Relaxed surfaces of UNi4Cu (F-43m)

Miller indices refer to the conventional cell with roughly a = 6.8 Å. A slab's termination, or an adsorbate's site, needn't be the most stable one. Unless it was free, the lattice is the bulk crystal's, which may come from another functional.

A (110) slab (8 Cu, 32 Ni and 8 U atoms, net moment 7.6 μB), relaxed in r2SCAN:
48
Lattice="4.7874 0 0 0 13.5704 0 0 0 24.9746" pbc="T T F"
Ni 2.394 5.635 8.076
Ni 2.394 12.42 8.076
U 2.394 3.343 8.746
U 2.394 10.128 8.746
Ni 1.18 0.824 8.989
Ni 3.608 0.824 8.989
Cu 0 5.241 8.974
Ni 1.18 7.609 8.989
Ni 3.608 7.609 8.989
Cu 0 12.026 8.974
Ni 0 2.66 9.918
Ni 0 9.446 9.918
Ni 2.394 6.053 10.288
Ni 2.394 12.838 10.288
Cu 2.394 1.783 11.194
Cu 2.394 8.568 11.194
Ni 1.188 4.232 11.257
Ni 3.6 4.232 11.257
Ni 1.188 11.018 11.257
Ni 3.6 11.018 11.257
U 0 0.026 11.358
U 0 6.812 11.358
Ni 0 2.477 12.331
Ni 0 9.262 12.331
Ni 2.394 5.87 12.644
Ni 2.394 12.655 12.644
U 2.394 3.419 13.617
U 2.394 10.204 13.617
Ni 1.206 0.84 13.718
Ni 3.581 0.84 13.718
Ni 1.206 7.625 13.718
Ni 3.581 7.625 13.718
Cu 0 5.176 13.78
Cu 0 11.961 13.78
Ni 0 2.66 14.687
Ni 0 9.445 14.687
Ni 2.394 6.053 15.056
Ni 2.394 12.838 15.056
Cu 2.394 1.848 16.001
Ni 1.214 4.217 15.985
Ni 3.574 4.217 15.985
Cu 2.394 8.634 16.001
Ni 1.214 11.002 15.985
Ni 3.574 11.002 15.985
U 0 6.736 16.228
U 0 13.521 16.228
Ni 0 2.243 16.899
Ni 0 9.028 16.899

A (110) slab with C added as an adsorbate (1 C, 16 Cu, 64 Ni and 16 U atoms, net moment 15.7 μB), relaxed in r2SCAN with the first 68 atoms held:
97
Lattice="9.5749 0 0 0 13.5704 0 0 0 24.9746" pbc="T T F"
Ni 2.394 5.635 6.826
Ni 7.181 5.635 6.826
Ni 2.394 12.42 6.826
Ni 7.181 12.42 6.826
U 2.394 3.343 7.496
U 7.181 3.343 7.496
U 2.394 10.128 7.496
U 7.181 10.128 7.496
Ni 1.18 0.824 7.739
Ni 3.608 0.824 7.739
Ni 5.967 0.824 7.739
Ni 8.395 0.824 7.739
Cu 0 5.241 7.724
Cu 4.787 5.241 7.724
Ni 1.18 7.609 7.739
Ni 3.608 7.609 7.739
Ni 5.967 7.609 7.739
Ni 8.395 7.609 7.739
Cu 0 12.026 7.724
Cu 4.787 12.026 7.724
Ni 0 2.66 8.668
Ni 4.787 2.66 8.668
Ni 0 9.446 8.668
Ni 4.787 9.446 8.668
Ni 2.394 6.053 9.038
Ni 7.181 6.053 9.038
Ni 2.394 12.838 9.038
Ni 7.181 12.838 9.038
Cu 2.394 1.783 9.944
Cu 7.181 1.783 9.944
Cu 2.394 8.568 9.944
Cu 7.181 8.568 9.944
Ni 1.188 4.232 10.007
Ni 3.6 4.232 10.007
Ni 5.975 4.232 10.007
Ni 8.387 4.232 10.007
Ni 1.188 11.018 10.007
Ni 3.6 11.018 10.007
Ni 5.975 11.018 10.007
Ni 8.387 11.018 10.007
U 0 0.026 10.108
U 4.787 0.026 10.108
U 0 6.812 10.108
U 4.787 6.812 10.108
Ni 0 2.477 11.081
Ni 4.787 2.477 11.081
Ni 0 9.262 11.081
Ni 4.787 9.262 11.081
Ni 2.394 5.87 11.394
Ni 7.181 5.87 11.394
Ni 2.394 12.655 11.394
Ni 7.181 12.655 11.394
U 2.394 3.419 12.367
U 7.181 3.419 12.367
U 2.394 10.204 12.367
U 7.181 10.204 12.367
Ni 1.206 0.84 12.468
Ni 3.581 0.84 12.468
Ni 5.994 0.84 12.468
Ni 8.369 0.84 12.468
Cu 0 5.176 12.53
Cu 4.787 5.176 12.53
Ni 1.206 7.625 12.468
Ni 3.581 7.625 12.468
Ni 5.994 7.625 12.468
Ni 8.369 7.625 12.468
Cu 0 11.961 12.53
Cu 4.787 11.961 12.53
Ni 0 2.658 13.446
Ni 4.787 2.658 13.446
Ni 4.816 9.454 13.444
Ni 9.548 9.453 13.444
Ni 2.394 6.051 13.802
Ni 7.181 6.064 13.81
Ni 2.394 12.849 13.831
Ni 7.181 12.839 13.753
Cu 7.181 1.889 14.738
Ni 1.214 4.222 14.739
Ni 3.574 4.222 14.739
Ni 6.001 4.231 14.74
Ni 8.361 4.231 14.74
Cu 2.394 8.606 14.726
Cu 7.181 8.619 14.735
Ni 1.217 10.99 14.734
Ni 3.573 10.992 14.734
Cu 2.394 1.864 14.755
Ni 5.973 10.952 14.937
Ni 8.392 10.952 14.934
U 4.794 6.714 14.985
U 9.569 6.713 14.985
U 4.789 13.533 15.047
U 9.574 13.535 15.044
C 7.184 12.212 15.456
Ni 4.79 2.272 15.665
Ni 9.572 2.273 15.665
Ni 0.047 8.98 15.656
Ni 4.742 8.981 15.657

A (110) slab with C added as an adsorbate (1 C, 16 Cu, 64 Ni and 16 U atoms, net moment 16.5 μB), relaxed in r2SCAN with the first 68 atoms held:
97
Lattice="9.5749 0 0 0 13.5704 0 0 0 24.9746" pbc="T T F"
Ni 2.394 5.635 6.826
Ni 7.181 5.635 6.826
Ni 2.394 12.42 6.826
Ni 7.181 12.42 6.826
U 2.394 3.343 7.496
U 7.181 3.343 7.496
U 2.394 10.128 7.496
U 7.181 10.128 7.496
Ni 1.18 0.824 7.739
Ni 3.608 0.824 7.739
Ni 5.967 0.824 7.739
Ni 8.395 0.824 7.739
Cu 0 5.241 7.724
Cu 4.787 5.241 7.724
Ni 1.18 7.609 7.739
Ni 3.608 7.609 7.739
Ni 5.967 7.609 7.739
Ni 8.395 7.609 7.739
Cu 0 12.026 7.724
Cu 4.787 12.026 7.724
Ni 0 2.66 8.668
Ni 4.787 2.66 8.668
Ni 0 9.446 8.668
Ni 4.787 9.446 8.668
Ni 2.394 6.053 9.038
Ni 7.181 6.053 9.038
Ni 2.394 12.838 9.038
Ni 7.181 12.838 9.038
Cu 2.394 1.783 9.944
Cu 7.181 1.783 9.944
Cu 2.394 8.568 9.944
Cu 7.181 8.568 9.944
Ni 1.188 4.232 10.007
Ni 3.6 4.232 10.007
Ni 5.975 4.232 10.007
Ni 8.387 4.232 10.007
Ni 1.188 11.018 10.007
Ni 3.6 11.018 10.007
Ni 5.975 11.018 10.007
Ni 8.387 11.018 10.007
U 0 0.026 10.108
U 4.787 0.026 10.108
U 0 6.812 10.108
U 4.787 6.812 10.108
Ni 0 2.477 11.081
Ni 4.787 2.477 11.081
Ni 0 9.262 11.081
Ni 4.787 9.262 11.081
Ni 2.394 5.87 11.394
Ni 7.181 5.87 11.394
Ni 2.394 12.655 11.394
Ni 7.181 12.655 11.394
U 2.394 3.419 12.367
U 7.181 3.419 12.367
U 2.394 10.204 12.367
U 7.181 10.204 12.367
Ni 1.206 0.84 12.468
Ni 3.581 0.84 12.468
Ni 5.994 0.84 12.468
Ni 8.369 0.84 12.468
Cu 0 5.176 12.53
Cu 4.787 5.176 12.53
Ni 1.206 7.625 12.468
Ni 3.581 7.625 12.468
Ni 5.994 7.625 12.468
Ni 8.369 7.625 12.468
Cu 0 11.961 12.53
Cu 4.787 11.961 12.53
Ni 0.001 2.661 13.441
Ni 4.791 2.661 13.444
Ni 4.744 9.491 13.437
Ni 9.522 9.44 13.455
Ni 2.421 6.04 13.809
Ni 7.195 6.043 13.794
Ni 2.466 12.813 13.79
Ni 7.163 12.853 13.817
Ni 1.238 4.203 14.73
Ni 8.373 4.225 14.738
Cu 2.504 8.38 14.725
Cu 7.298 8.612 14.748
Ni 8.226 10.96 14.721
Ni 1.022 11.241 14.726
Cu 2.403 1.853 14.753
Cu 7.164 1.871 14.764
Ni 3.594 4.217 14.755
Ni 6.013 4.215 14.752
Ni 5.836 11.103 14.759
U 9.529 0.05 14.98
U 0.031 6.702 14.96
U 4.881 6.67 15.01
Ni 3.364 10.761 14.975
U 4.79 13.527 14.984
Ni 4.954 8.929 15.627
Ni 4.775 2.247 15.663
Ni 9.574 2.29 15.676
Ni 0.241 9.217 15.716
C 1.899 9.971 15.709

A (110) slab with O added as an adsorbate (16 Cu, 64 Ni, 1 O and 16 U atoms, net moment 13.3 μB), relaxed in r2SCAN with the first 68 atoms held:
97
Lattice="9.5749 0 0 0 13.5704 0 0 0 24.9746" pbc="T T F"
Ni 2.394 5.635 6.826
Ni 7.181 5.635 6.826
Ni 2.394 12.42 6.826
Ni 7.181 12.42 6.826
U 2.394 3.343 7.496
U 7.181 3.343 7.496
U 2.394 10.128 7.496
U 7.181 10.128 7.496
Ni 1.18 0.824 7.739
Ni 3.608 0.824 7.739
Ni 5.967 0.824 7.739
Ni 8.395 0.824 7.739
Cu 0 5.241 7.724
Cu 4.787 5.241 7.724
Ni 1.18 7.609 7.739
Ni 3.608 7.609 7.739
Ni 5.967 7.609 7.739
Ni 8.395 7.609 7.739
Cu 0 12.026 7.724
Cu 4.787 12.026 7.724
Ni 0 2.66 8.668
Ni 4.787 2.66 8.668
Ni 0 9.446 8.668
Ni 4.787 9.446 8.668
Ni 2.394 6.053 9.038
Ni 7.181 6.053 9.038
Ni 2.394 12.838 9.038
Ni 7.181 12.838 9.038
Cu 2.394 1.783 9.944
Cu 7.181 1.783 9.944
Cu 2.394 8.568 9.944
Cu 7.181 8.568 9.944
Ni 1.188 4.232 10.007
Ni 3.6 4.232 10.007
Ni 5.975 4.232 10.007
Ni 8.387 4.232 10.007
Ni 1.188 11.018 10.007
Ni 3.6 11.018 10.007
Ni 5.975 11.018 10.007
Ni 8.387 11.018 10.007
U 0 0.026 10.108
U 4.787 0.026 10.108
U 0 6.812 10.108
U 4.787 6.812 10.108
Ni 0 2.477 11.081
Ni 4.787 2.477 11.081
Ni 0 9.262 11.081
Ni 4.787 9.262 11.081
Ni 2.394 5.87 11.394
Ni 7.181 5.87 11.394
Ni 2.394 12.655 11.394
Ni 7.181 12.655 11.394
U 2.394 3.419 12.367
U 7.181 3.419 12.367
U 2.394 10.204 12.367
U 7.181 10.204 12.367
Ni 1.206 0.84 12.468
Ni 3.581 0.84 12.468
Ni 5.994 0.84 12.468
Ni 8.369 0.84 12.468
Cu 0 5.176 12.53
Cu 4.787 5.176 12.53
Ni 1.206 7.625 12.468
Ni 3.581 7.625 12.468
Ni 5.994 7.625 12.468
Ni 8.369 7.625 12.468
Cu 0 11.961 12.53
Cu 4.787 11.961 12.53
Ni 0 2.645 13.433
Ni 4.787 2.66 13.439
Ni 4.787 9.441 13.434
Ni 0 9.402 13.539
Ni 2.388 6.045 13.803
Ni 7.187 6.045 13.803
Ni 2.407 12.85 13.806
Ni 7.168 12.85 13.806
Cu 2.402 1.833 14.743
Cu 7.173 1.833 14.743
Ni 1.229 4.173 14.724
Ni 3.577 4.218 14.739
Ni 5.997 4.218 14.739
Ni 8.346 4.173 14.724
Cu 2.402 8.64 14.69
Cu 7.173 8.64 14.69
Ni 3.568 10.999 14.728
Ni 6.007 10.999 14.728
Ni 1.203 11.054 14.749
Ni 8.372 11.054 14.749
U 0 6.692 15.036
U 4.787 6.722 14.991
U 0 13.523 14.973
U 4.787 13.521 14.987
Ni 0 2.224 15.648
Ni 4.787 9.018 15.639
Ni 4.787 2.242 15.651
Ni 0 9.329 15.849
O 0 7.631 16.708

A (110) slab (16 Cu, 64 Ni and 16 U atoms, net moment 15 μB), relaxed in r2SCAN with the first 68 atoms held:
96
Lattice="9.5749 0 0 0 13.5704 0 0 0 24.9746" pbc="T T F"
Ni 2.394 5.635 6.826
Ni 7.181 5.635 6.826
Ni 2.394 12.42 6.826
Ni 7.181 12.42 6.826
U 2.394 3.343 7.496
U 7.181 3.343 7.496
U 2.394 10.128 7.496
U 7.181 10.128 7.496
Ni 1.18 0.824 7.739
Ni 3.608 0.824 7.739
Ni 5.967 0.824 7.739
Ni 8.395 0.824 7.739
Cu 0 5.241 7.724
Cu 4.787 5.241 7.724
Ni 1.18 7.609 7.739
Ni 3.608 7.609 7.739
Ni 5.967 7.609 7.739
Ni 8.395 7.609 7.739
Cu 0 12.026 7.724
Cu 4.787 12.026 7.724
Ni 0 2.66 8.668
Ni 4.787 2.66 8.668
Ni 0 9.446 8.668
Ni 4.787 9.446 8.668
Ni 2.394 6.053 9.038
Ni 7.181 6.053 9.038
Ni 2.394 12.838 9.038
Ni 7.181 12.838 9.038
Cu 2.394 1.783 9.944
Cu 7.181 1.783 9.944
Cu 2.394 8.568 9.944
Cu 7.181 8.568 9.944
Ni 1.188 4.232 10.007
Ni 3.6 4.232 10.007
Ni 5.975 4.232 10.007
Ni 8.387 4.232 10.007
Ni 1.188 11.018 10.007
Ni 3.6 11.018 10.007
Ni 5.975 11.018 10.007
Ni 8.387 11.018 10.007
U 0 0.026 10.108
U 4.787 0.026 10.108
U 0 6.812 10.108
U 4.787 6.812 10.108
Ni 0 2.477 11.081
Ni 4.787 2.477 11.081
Ni 0 9.262 11.081
Ni 4.787 9.262 11.081
Ni 2.394 5.87 11.394
Ni 7.181 5.87 11.394
Ni 2.394 12.655 11.394
Ni 7.181 12.655 11.394
U 2.394 3.419 12.367
U 7.181 3.419 12.367
U 2.394 10.204 12.367
U 7.181 10.204 12.367
Ni 1.206 0.84 12.468
Ni 3.581 0.84 12.468
Ni 5.994 0.84 12.468
Ni 8.369 0.84 12.468
Cu 0 5.176 12.53
Cu 4.787 5.176 12.53
Ni 1.206 7.625 12.468
Ni 3.581 7.625 12.468
Ni 5.994 7.625 12.468
Ni 8.369 7.625 12.468
Cu 0 11.961 12.53
Cu 4.787 11.961 12.53
Ni 0 2.658 13.436
Ni 4.787 2.661 13.437
Ni 4.787 9.441 13.438
Ni 0 9.451 13.435
Ni 2.395 6.054 13.811
Ni 7.18 6.054 13.811
Ni 2.393 12.84 13.807
Ni 7.182 12.84 13.807
Cu 2.394 1.844 14.748
Cu 7.181 1.844 14.748
Ni 1.214 4.214 14.734
Ni 3.573 4.215 14.738
Ni 6.002 4.215 14.738
Ni 8.36 4.214 14.734
Cu 2.395 8.626 14.745
Cu 7.18 8.626 14.745
Ni 1.211 11.007 14.739
Ni 3.572 10.998 14.733
Ni 6.003 10.998 14.733
Ni 8.363 11.007 14.739
U 0 6.731 14.972
U 4.787 6.736 14.978
U 0 13.523 14.979
U 4.787 13.519 14.978
Ni 0 2.244 15.649
Ni 4.787 2.242 15.649
Ni 0 9.02 15.641
Ni 4.787 9.025 15.65
